Relaxed crystal structures

TaPtTe3 (R-3m), relaxed in r2SCAN+rVV10:
{"group": "R-3m", "cell": {"a": 3.805, "c": 61.926}, "sites": [["Pt", "6c", 0, 0, 0.154], ["Ta", "6c", 0, 0, 0.0546], ["Te", "6c", 0, 0, 0.2505], ["Te", "6c", 0, 0, 0.3597], ["Te", "6c", 0, 0, 0.4657]]}

TaPtTe3 (P21/m), relaxed in r2SCAN+rVV10:
{"group": "P2_1/m", "cell": {"a": 7.468, "b": 3.738, "c": 10.006, "beta": 107.65}, "sites": [["Ta", "2e", 0.8358, 0.25, 0.2957], ["Pt", "2e", 0.6293, 0.75, 0.0942], ["Te", "2e", 0.4467, 0.25, 0.193], ["Te", "2e", 0.998, 0.75, 0.1629], ["Te", "2e", 0.2082, 0.25, 0.5002]]}

TaPtTe3 (P21/m), relaxed in r2SCAN+rVV10:
{"group": "P2_1/m", "cell": {"a": 7.238, "b": 3.851, "c": 9.056, "beta": 106.25}, "sites": [["Pt", "2e", 0.2768, 0.25, 0.0057], ["Ta", "2e", 0.1081, 0.25, 0.6367], ["Te", "2e", 0.5142, 0.25, 0.8266], ["Te", "2e", 0.9788, 0.25, 0.1611], ["Te", "2e", 0.7205, 0.25, 0.505]]}

TaPtTe3 (C2/m), relaxed in r2SCAN+rVV10:
{"group": "C2/m", "cell": {"a": 14.138, "b": 3.624, "c": 10.025, "beta": 92.05}, "sites": [["Ta", "4i", 0.7183, 0, 0.7014], ["Pt", "4i", 0.2002, 0, 0.9021], ["Te", "4i", 0.3845, 0, 0.9227], ["Te", "4i", 0.0695, 0, 0.7083], ["Te", "4i", 0.3446, 0, 0.5782]]}

Ta2Pt3Te5 (Pnma), no spin, relaxed in r2SCAN+rVV10:
{"group": "Pnma", "cell": {"a": 14.598, "b": 3.684, "c": 18.366}, "sites": [["Ta", "4c", 0.2507, 0.75, 0.0842], ["Ta", "4c", 0.255, 0.75, 0.8293], ["Pt", "4c", 0.2304, 0.25, 0.957], ["Pt", "4c", 0.1825, 0.25, 0.1882], ["Pt", "4c", 0.1912, 0.25, 0.7254], ["Te", "4c", 0.3622, 0.75, 0.958], ["Te", "4c", 0.1029, 0.25, 0.058], ["Te", "4c", 0.1065, 0.25, 0.8534], ["Te", "4c", 0.3907, 0.25, 0.1373], ["Te", "4c", 0.3961, 0.25, 0.7785]]}

TaPtTe3 (P21/m), relaxed in r2SCAN+rVV10:
{"group": "P2_1/m", "cell": {"a": 6.774, "b": 3.792, "c": 40.277, "beta": 86.69}, "sites": [["Ta", "2e", 0.7392, 0.75, 0.0337], ["Pt", "2e", 0.0425, 0.25, 0.0222], ["Pt", "2e", 0.4631, 0.25, 0.0241], ["Te", "2e", 0.6338, 0.25, 0.0827], ["Te", "2e", 0.1543, 0.75, 0.0624], ["Ta", "2e", 0.2753, 0.25, 0.1966], ["Ta", "2e", 0.8959, 0.75, 0.1935], ["Te", "2e", 0.0193, 0.25, 0.1456], ["Te", "2e", 0.5192, 0.75, 0.1609], ["Te", "2e", 0.1535, 0.75, 0.2437], ["Te", "2e", 0.6522, 0.25, 0.2301], ["Pt", "2e", 0.2934, 0.25, 0.3462], ["Pt", "2e", 0.7906, 0.75, 0.349], ["Te", "2e", 0.9684, 0.25, 0.3121], ["Te", "2e", 0.4828, 0.75, 0.3105], ["Te", "2e", 0.6014, 0.25, 0.3846], ["Te", "2e", 0.1156, 0.75, 0.383], ["Ta", "2e", 0.1908, 0.25, 0.5012], ["Te", "2e", 0.93, 0.25, 0.4515], ["Te", "2e", 0.434, 0.75, 0.4648]]}

TaPtTe3 (P3), relaxed in r2SCAN+rVV10:
{"group": "P3", "cell": {"a": 7.209, "c": 46.166}, "sites": [["Ta", "3d", 0.245, 0.0219, 0], ["Ta", "1b", "1/3", "2/3", -0.0143], ["Pt", "1c", "2/3", "1/3", -0.0043], ["Pt", "3d", 0.5943, 0.9721, 0.0253], ["Pt", "3d", 0.6534, 0.9968, 0.964], ["Te", "3d", 0.2869, 0.9592, 0.0588], ["Te", "3d", 0.3203, 0.9927, 0.9364], ["Te", "3d", 0.6661, 0.0032, 0.1227], ["Pt", "1a", 0, 0, 0.1509], ["Pt", "1b", "1/3", "2/3", 0.151], ["Pt", "1c", "2/3", "1/3", 0.1518], ["Te", "3d", 0.3317, -0.0013, 0.1792], ["Te", "3d", 0.6666, 0.0001, 0.2328], ["Pt", "1a", 0, 0, 0.2611], ["Pt", "1b", "1/3", "2/3", 0.2611], ["Pt", "1c", "2/3", "1/3", 0.2611], ["Te", "3d", 0.3336, 0.0002, 0.2894], ["Te", "3d", 0.6668, -0.0022, 0.3431], ["Pt", "1a", 0, 0, 0.3716], ["Pt", "1b", "1/3", "2/3", 0.3715], ["Pt", "1c", "2/3", "1/3", 0.3702], ["Te", "3d", 0.3386, 0.0052, 0.3996], ["Te", "1c", "2/3", "1/3", 0.4733], ["Te", "3d", 0.1644, 0.8306, 0.4738], ["Ta", "1a", 0, 0, 0.5135], ["Ta", "3d", 0.5033, 0.5018, 0.5135], ["Te", "1b", "1/3", "2/3", 0.5532], ["Te", "3d", 0.8325, 0.1657, 0.5533], ["Te", "1c", "2/3", "1/3", 0.6269], ["Te", "3d", 0.1668, 0.8334, 0.6269], ["Ta", "1a", 0, 0, 0.6667], ["Ta", "3d", 0.4998, 0.5, 0.6667], ["Te", "1b", "1/3", "2/3", 0.7065], ["Te", "3d", 0.8334, 0.1668, 0.7064], ["Te", "1c", "2/3", "1/3", 0.7795], ["Te", "3d", 0.1659, 0.8327, 0.7792], ["Ta", "1a", 0, 0, 0.819], ["Ta", "3d", 0.5008, 0.5026, 0.8189], ["Te", "1b", "1/3", "2/3", 0.8593], ["Te", "3d", 0.8309, 0.1648, 0.8588]]}

TaPtTe3 (C2/m), relaxed in r2SCAN+rVV10:
{"group": "I2/m", "cell": {"a": 14.433, "b": 3.72, "c": 20.614, "beta": 109.4}, "sites": [["Ta", "4i", 0.7705, 0, 0.6461], ["Ta", "4i", 0.2615, 0, 0.0186], ["Pt", "4i", 0.1852, 0, 0.215], ["Pt", "4i", 0.747, 0, 0.3341], ["Te", "4i", 0.4138, 0, 0.2403], ["Te", "4i", 0.1157, 0, 0.0771], ["Te", "4i", 0.9078, 0, 0.5793], ["Te", "4i", 0.642, 0, 0.4216], ["Te", "4i", 0.3561, 0, 0.9175], ["Te", "4i", 0.1425, 0, 0.7484]]}

TaPtTe3 (C2/m), relaxed in r2SCAN+rVV10:
{"group": "C2/m", "cell": {"a": 14.18, "b": 3.752, "c": 41.013, "beta": 88.88}, "sites": [["Ta", "4i", 0.7541, 0, 0.9453], ["Ta", "4i", 0.7498, 0, 0.8333], ["Ta", "4i", 0.3303, 0, 0.7386], ["Ta", "4i", 0.3364, 0, 0.6293], ["Pt", "4i", 0.1857, 0, 0.9921], ["Pt", "4i", 0.2326, 0, 0.8853], ["Pt", "4i", 0.8511, 0, 0.6839], ["Pt", "4i", 0.7754, 0, 0.5411], ["Te", "4i", 0.3957, 0, 0.9685], ["Te", "4i", 0.1067, 0, 0.9335], ["Te", "4i", 0.8663, 0, 0.8889], ["Te", "4i", 0.1061, 0, 0.8388], ["Te", "4i", 0.3817, 0, 0.8061], ["Te", "4i", 0.6983, 0, 0.7656], ["Te", "4i", 0.9729, 0, 0.7321], ["Te", "4i", 0.2158, 0, 0.6837], ["Te", "4i", 0.9779, 0, 0.6355], ["Te", "4i", 0.707, 0, 0.6023], ["Te", "4i", 0.3953, 0, 0.5615], ["Te", "4i", 0.1567, 0, 0.5203]]}

Ta2PtTe5 (Cmcm), no spin, relaxed in r2SCAN+rVV10:
{"group": "Cmcm", "cell": {"a": 3.721, "b": 14.163, "c": 16.754}, "sites": [["Ta", "8f", 0, 0.2131, 0.116], ["Pt", "4c", 0, 0.6942, 0.25], ["Te", "8f", 0, 0.57, 0.132], ["Te", "8f", 0, 0.156, 0.9508], ["Te", "4c", 0, 0.3304, 0.25]]}

TaPtTe3 (P21/m), relaxed in r2SCAN+rVV10:
{"group": "P2_1/m", "cell": {"a": 7.813, "b": 3.776, "c": 41.309, "beta": 117.12}, "sites": [["Ta", "2e", 0.9909, 0.75, 0.945], ["Ta", "2e", 0.9432, 0.75, 0.8311], ["Ta", "2e", 0.0873, 0.75, 0.6617], ["Ta", "2e", 0.0685, 0.75, 0.5519], ["Pt", "2e", 0.8674, 0.25, 0.9815], ["Pt", "2e", 0.9351, 0.25, 0.8817], ["Pt", "2e", 0.0152, 0.25, 0.7463], ["Pt", "2e", 0.105, 0.25, 0.6095], ["Te", "2e", 0.2863, 0.25, 0.9925], ["Te", "2e", 0.687, 0.25, 0.9089], ["Te", "2e", 0.2085, 0.75, 0.9069], ["Te", "2e", 0.6556, 0.25, 0.814], ["Te", "2e", 0.1835, 0.25, 0.8196], ["Te", "2e", 0.7921, 0.75, 0.7531], ["Te", "2e", 0.2381, 0.75, 0.7397], ["Te", "2e", 0.8469, 0.25, 0.6731], ["Te", "2e", 0.3731, 0.25, 0.6782], ["Te", "2e", 0.8316, 0.75, 0.5874], ["Te", "2e", 0.3577, 0.25, 0.5837], ["Te", "2e", 0.8005, 0.25, 0.503]]}

TaPtTe3 (P21/c), relaxed in r2SCAN+rVV10:
{"group": "P2_1/c", "cell": {"a": 7.31, "b": 11.912, "c": 6.244, "beta": 108.05}, "sites": [["Pt", "4e", 0.0005, 0.0659, 0.2116], ["Ta", "4e", -0.0011, 0.171, 0.642], ["Te", "4e", 0.2625, 0.4997, 0.096], ["Te", "4e", 0.2621, 0.6737, 0.6089], ["Te", "4e", 0.262, 0.1745, 0.0813]]}
